Relaxed surfaces of SN12Be19 (P63/mmc)

Miller indices refer to the conventional cell with roughly a = 5.2 Å, c = 20.5 Å. A slab's termination, or an adsorbate's site, needn't be the most stable one. Unless it was free, the lattice is the bulk crystal's, which may come from another functional.

A (0001) slab (38 Be, 24 N and 2 S atoms), relaxed in r2SCAN with the first 33 atoms held:
64
Lattice="5.2064 0 0 -2.6032 4.5089 0 0 0 32.0404" pbc="T T F"
N 2.603 1.503 11.035
Be 1.161 0.67 11.516
Be 4.045 0.67 11.516
Be 2.603 3.168 11.516
Be 0 3.006 11.61
N 0 1.507 12.612
N -1.298 3.756 12.612
N 1.298 3.756 12.612
Be 0 0 13.347
Be -1.253 2.283 13.304
Be 1.253 2.283 13.304
Be 0 4.453 13.304
N 2.603 1.503 14.122
N 0 0 15.387
Be 1.465 0.846 15.387
Be 3.741 0.846 15.387
Be 2.603 2.817 15.387
S 0 3.006 15.387
N 2.603 1.503 16.653
Be 0 0 17.428
Be -1.253 2.283 17.471
Be 1.253 2.283 17.471
Be 0 4.453 17.471
N 0 1.507 18.163
N -1.298 3.756 18.163
N 1.298 3.756 18.163
Be 0 3.006 19.165
Be 1.161 0.67 19.259
Be 4.045 0.67 19.259
Be 2.603 3.168 19.259
N 2.603 1.503 19.74
N 0 0 20.314
N 0 3.006 20.888
N 0 3.006 7.013
Be -1.274 2.27 7.594
Be 1.274 2.27 7.594
Be 0 4.477 7.594
Be 0 0 7.776
N 1.316 0.76 8.295
N 3.89 0.76 8.295
N 2.603 2.989 8.295
Be 2.603 1.503 9.246
Be 0 1.376 9.405
Be -1.412 3.821 9.405
Be 1.412 3.821 9.405
N 0 3.006 9.951
N 0 0 10.459
Be 0 1.341 21.352
Be 2.603 1.503 21.428
Be -1.442 3.839 21.352
Be 1.442 3.839 21.352
N 1.315 0.759 22.45
N 3.892 0.759 22.45
N 2.603 2.991 22.45
Be 2.603 0.085 23.144
Be 1.375 2.212 23.144
Be 3.831 2.212 23.144
Be 0 0 23.182
N 0 3.006 24.131
N 0 0 24.894
Be 0 1.564 25.153
Be -1.248 3.727 25.153
Be 1.248 3.727 25.153
S 2.603 1.503 25.548

A (10-11) slab (114 Be, 72 N and 6 S atoms), relaxed in r2SCAN with the first 89 atoms held:
192
Lattice="5.2064 0 0 2.6032 20.2153 0 0 0 28.0129" pbc="T T F"
N 1.298 6.334 11.084
N 3.908 6.334 11.084
S 5.206 3.461 11.195
Be 5.206 17.419 11.305
Be 1.253 1.269 11.436
Be 3.953 1.269 11.436
Be 2.603 3.419 11.38
Be 5.206 11.383 11.408
Be 2.603 11.413 11.473
Be 2.603 17.475 11.484
Be 1.442 9.478 11.718
Be 3.764 9.478 11.718
N 5.206 19.099 11.69
N 3.908 16.275 11.813
N 6.505 16.275 11.813
Be 2.603 7.272 11.901
N 2.603 13.402 11.928
N 5.206 0.422 12.038
Be 5.206 7.143 12.038
Be 5.206 15.445 12.338
N 2.603 1.893 12.378
Be 1.253 5.331 12.365
Be 3.953 5.331 12.365
N 5.206 8.824 12.422
Be 2.603 15.39 12.383
Be 3.764 19.382 12.608
Be 6.649 19.382 12.608
N 2.603 10.36 12.778
Be 4.069 13.213 12.753
Be 6.344 13.213 12.753
N 2.603 4.36 12.943
N 2.603 18.204 13.027
N 5.206 11.833 13.111
Be 1.465 2.98 13.301
Be 3.741 2.98 13.301
N 5.206 5.833 13.276
Be 3.764 17.026 13.445
Be 6.649 17.026 13.445
N 2.603 7.369 13.631
Be 2.603 0.748 13.716
Be 5.206 0.802 13.671
Be 3.856 10.861 13.688
Be 6.557 10.861 13.688
N 5.206 14.3 13.675
Be 2.603 9.049 14.016
N 2.603 15.771 14.016
N 5.206 2.791 14.126
Be 5.206 8.921 14.153
N 3.908 20.133 14.241
N 6.505 20.133 14.241
Be 1.161 6.715 14.336
Be 4.045 6.715 14.336
N 5.206 17.309 14.364
Be 2.603 4.809 14.645
Be 5.206 4.78 14.581
Be 3.856 14.923 14.618
Be 6.557 14.923 14.618
Be 2.603 18.933 14.569
Be 5.206 12.773 14.674
Be 5.206 18.989 14.748
S 2.603 12.731 14.858
N 1.305 9.858 14.97
N 3.902 9.858 14.97
N 5.206 7.593 15.224
N 1.305 5.328 15.479
N 3.902 5.328 15.479
S 2.603 2.456 15.591
Be 2.603 16.413 15.701
Be 1.35 0.264 15.831
Be 3.856 0.264 15.831
Be 5.206 2.414 15.775
Be 2.603 10.377 15.804
Be 5.206 10.407 15.868
Be 5.206 16.469 15.88
Be 1.161 8.472 16.113
Be 4.045 8.472 16.113
N 2.603 18.093 16.085
N 3.902 15.269 16.208
N 6.511 15.269 16.208
Be 5.206 6.266 16.296
N 5.206 12.396 16.323
Be 2.603 6.138 16.433
N 5.206 19.631 16.433
Be 2.603 14.439 16.733
N 5.206 0.887 16.773
Be 1.35 4.325 16.761
Be 3.856 4.325 16.761
N 2.603 7.818 16.818
Be 5.206 14.385 16.778
S 2.603 5.017 6.515
Be 2.603 17.528 6.619
Be 1.08 1.842 7.247
Be 4.126 1.842 7.247
N 3.892 17.036 7.263
N 6.521 17.036 7.263
Be 5.206 17.956 7.319
Be 5.206 4.42 7.388
Be 5.206 15.924 7.39
N 5.206 0.567 7.459
N 2.603 1.488 7.551
N 5.206 14.394 7.779
Be 1.518 6.106 7.951
Be 3.689 6.106 7.951
N 5.206 2.981 8.07
Be 2.603 16.297 8.076
Be 1.527 0.133 8.168
Be 3.68 0.133 8.168
N 5.206 11.141 8.365
Be 3.803 13.955 8.369
Be 6.61 13.955 8.369
N 5.206 5.491 8.539
N 5.206 19.119 8.472
N 2.603 6.854 8.829
N 2.603 12.769 8.805
Be 5.206 1.398 9.068
Be 3.914 11.715 9.059
Be 6.499 11.715 9.059
Be 4.049 17.924 9.119
Be 6.363 17.924 9.119
Be 2.603 1.834 9.249
Be 1.077 3.846 9.228
Be 4.13 3.846 9.228
N 2.603 15.234 9.323
Be 5.206 9.826 9.377
N 5.206 8.19 9.472
N 5.206 16.849 9.691
N 1.328 0.857 9.845
N 3.879 0.857 9.845
N 2.603 3.674 9.754
Be 1.521 7.759 9.852
Be 3.685 7.759 9.852
N 2.603 18.317 9.943
Be 5.206 6.415 10.028
Be 2.603 10.026 10.109
Be 2.603 5.865 10.217
Be 4.031 15.811 10.209
Be 6.382 15.811 10.209
Be 5.206 19.922 10.179
Be 2.603 13.73 10.27
Be 2.603 19.954 10.373
N 3.897 10.852 10.566
N 6.516 10.852 10.566
S 5.206 13.766 10.637
N 2.603 8.612 10.826
Be 3.713 12.284 17.008
Be 6.7 12.284 17.008
Be 4.045 18.455 16.963
Be 6.367 18.455 16.963
N 5.206 9.355 17.228
N 5.206 3.321 17.333
N 2.603 10.876 17.446
N 5.206 17.228 17.425
Be 1.246 2.006 17.51
Be 3.96 2.006 17.51
N 2.603 4.897 17.632
Be 4.107 16.059 17.762
Be 6.306 16.059 17.762
N 5.206 6.325 18.001
Be 3.984 9.94 18.144
Be 6.428 9.94 18.144
N 2.603 13.332 18.098
Be 2.603 19.923 18.172
Be 2.603 0.004 18.353
N 2.603 1.735 18.423
Be 5.206 7.966 18.36
Be 2.603 7.8 18.543
N 5.206 14.766 18.487
Be 1.44 5.541 18.681
Be 3.766 5.541 18.681
N 2.603 15.947 18.709
Be 5.206 18.231 18.733
N 3.864 19.067 18.682
N 6.549 19.067 18.682
Be 2.603 11.822 18.87
Be 3.672 14.523 18.867
Be 6.741 14.523 18.867
Be 2.603 18.028 18.966
Be 5.206 3.678 19.088
Be 2.603 3.169 19.359
N 1.307 8.773 19.454
N 3.9 8.773 19.454
S 5.206 11.514 19.635
N 2.603 6.498 19.709
N 1.286 4.154 19.897
N 3.92 4.154 19.897
Be 2.603 9.541 19.929
Be 5.206 9.541 19.998
Be 2.603 4.951 20.34
Be 1.248 7.212 20.343
Be 3.958 7.212 20.343
Be 5.206 4.99 20.659
N 5.206 6.569 21.004

A (10-13) slab (114 Be, 72 N and 6 S atoms), relaxed in r2SCAN with the first 74 atoms held:
192
Lattice="5.2064 0 0 2.6032 23.9019 0 0 0 25.4411" pbc="T T F"
S 5.206 0.659 10.602
Be 5.206 3.196 10.588
N 5.206 5.949 10.587
Be 3.856 15.163 10.565
Be 6.557 15.163 10.565
Be 2.603 0.552 10.758
N 5.206 9.044 10.893
Be 1.442 5.081 11.001
Be 3.764 5.081 11.001
N 5.206 22.667 11.125
N 5.206 12.185 11.222
N 5.206 17.474 11.206
N 1.298 3.372 11.555
N 3.908 3.372 11.555
Be 2.603 7.2 11.642
Be 5.206 7.37 11.562
N 2.603 10.291 11.744
Be 1.253 9.176 11.924
Be 3.953 9.176 11.924
Be 1.465 11.706 11.919
Be 3.741 11.706 11.919
Be 5.206 21.111 11.947
Be 2.603 21.178 11.926
Be 2.603 18.909 11.995
Be 2.603 16.15 12.12
N 3.908 20.146 12.131
N 6.505 20.146 12.131
N 2.603 5.572 12.151
N 3.902 14.9 12.171
N 6.511 14.9 12.171
Be 5.206 18.896 12.182
Be 5.206 16.136 12.307
Be 1.253 1.968 12.377
Be 3.953 1.968 12.377
Be 2.603 13.935 12.354
Be 5.206 13.867 12.376
Be 4.069 23.339 12.383
Be 6.344 23.339 12.383
N 2.603 0.852 12.557
Be 5.206 3.773 12.74
Be 2.603 3.943 12.659
N 1.298 7.771 12.747
N 3.908 7.771 12.747
N 2.603 17.571 13.095
N 2.603 22.86 13.08
N 2.603 12.378 13.177
Be 1.442 6.062 13.301
Be 3.764 6.062 13.301
N 5.206 2.099 13.409
Be 2.603 10.591 13.544
N 5.206 5.195 13.715
Be 5.206 7.947 13.714
S 5.206 10.484 13.7
Be 3.953 19.882 13.737
Be 6.459 19.882 13.737
Be 2.603 7.951 13.784
N 5.206 13.621 14.034
Be 4.045 14.998 13.965
Be 6.368 14.998 13.965
N 5.206 16.247 14.01
N 5.206 18.873 13.985
Be 4.045 17.496 14.054
Be 6.368 17.496 14.054
Be 5.206 0.64 14.235
Be 2.603 0.644 14.306
N 2.603 3.397 14.304
Be 3.953 12.611 14.282
Be 6.459 12.611 14.282
S 5.206 22.01 14.319
Be 2.603 21.903 14.475
N 2.603 6.492 14.61
Be 1.161 2.53 14.719
Be 4.045 2.53 14.719
N 2.603 20.116 14.842
S 2.603 3.476 6.641
N 2.603 8.37 6.808
Be 2.603 9.928 6.76
N 2.603 11.464 6.944
Be 2.603 5.453 6.959
Be 5.206 5.525 7.105
Be 5.206 2.693 7.321
Be 1.353 7.695 7.449
Be 3.853 7.695 7.449
N 5.206 1.161 7.594
Be 2.603 23.498 7.737
N 1.306 5.956 7.784
N 3.9 5.956 7.784
Be 1.323 11.682 7.883
Be 3.883 11.682 7.883
N 2.603 14.739 7.878
N 5.206 12.803 8.078
Be 4.03 14.09 8.158
Be 6.383 14.09 8.158
N 5.206 8.157 8.321
Be 5.206 9.784 8.342
N 3.931 22.579 8.304
N 6.482 22.579 8.304
Be 5.206 23.591 8.35
Be 2.603 16.282 8.409
Be 5.206 21.432 8.402
N 3.942 17.453 8.457
N 6.471 17.453 8.457
Be 1.394 4.371 8.554
Be 3.812 4.371 8.554
Be 5.206 16.458 8.597
Be 5.206 18.511 8.572
Be 2.603 18.259 8.683
Be 2.603 21.745 8.673
Be 1.089 1.559 8.77
Be 4.118 1.559 8.77
N 5.206 3.402 8.853
Be 5.206 6.576 9.006
Be 2.603 6.312 9.07
N 1.252 10.418 9.07
N 3.954 10.418 9.07
N 2.603 1.212 9.241
N 5.206 20.093 9.33
N 5.206 14.918 9.477
Be 1.265 8.774 9.622
Be 3.942 8.774 9.622
N 2.603 4.652 9.655
Be 2.603 10.843 9.77
Be 5.206 13.14 9.787
N 2.603 7.723 9.983
Be 5.206 10.713 10.148
Be 3.88 22.471 10.052
Be 6.533 22.471 10.052
S 2.603 12.986 10.163
Be 3.77 17.46 10.244
Be 6.643 17.46 10.244
N 2.603 18.811 10.252
Be 3.783 19.975 10.343
Be 6.63 19.975 10.343
N 2.603 21.477 10.262
N 2.603 16.199 10.391
Be 2.603 3.304 10.574
N 2.603 9.696 14.968
N 2.603 14.947 14.973
Be 2.603 4.839 15.226
N 1.285 0.853 15.276
N 3.922 0.853 15.276
Be 5.206 4.681 15.354
N 5.206 7.808 15.38
Be 1.073 9.41 15.475
Be 4.134 9.41 15.475
Be 5.206 13.38 15.643
Be 2.603 18.624 15.589
Be 1.407 6.779 15.722
Be 3.799 6.779 15.722
Be 2.603 16.44 15.72
Be 5.206 16.609 15.677
Be 5.206 18.823 15.713
N 5.206 3.072 15.942
N 3.894 12.456 15.939
N 6.519 12.456 15.939
N 3.867 17.593 15.871
N 6.546 17.593 15.871
Be 5.206 1.445 16.046
Be 2.603 13.668 16.114
Be 2.603 11.4 16.198
Be 3.827 20.967 16.16
Be 6.586 20.967 16.16
N 2.603 22.246 16.189
Be 3.912 23.315 16.353
Be 6.501 23.315 16.353
N 1.291 5.244 16.513
N 3.916 5.244 16.513
N 5.206 20.226 16.505
Be 5.206 11.631 16.562
Be 2.603 1.206 16.787
Be 1.351 3.539 16.84
Be 3.856 3.539 16.84
N 5.206 9.85 16.852
Be 5.206 8.192 17.03
Be 5.206 5.835 17.243
N 5.206 23.547 17.208
N 2.603 2.757 17.268
Be 2.603 5.719 17.324
Be 3.93 16.996 17.38
Be 6.482 16.996 17.38
N 5.206 15.768 17.486
S 2.603 7.689 17.652
N 2.603 11.09 17.908
N 2.603 13.841 17.949
Be 4.127 10.586 18.035
Be 6.286 10.586 18.035
Be 1.547 12.549 17.98
Be 3.66 12.549 17.98
Be 3.65 15.15 18.031
Be 6.763 15.15 18.031
N 2.603 16.406 18.01
N 5.206 11.872 18.311
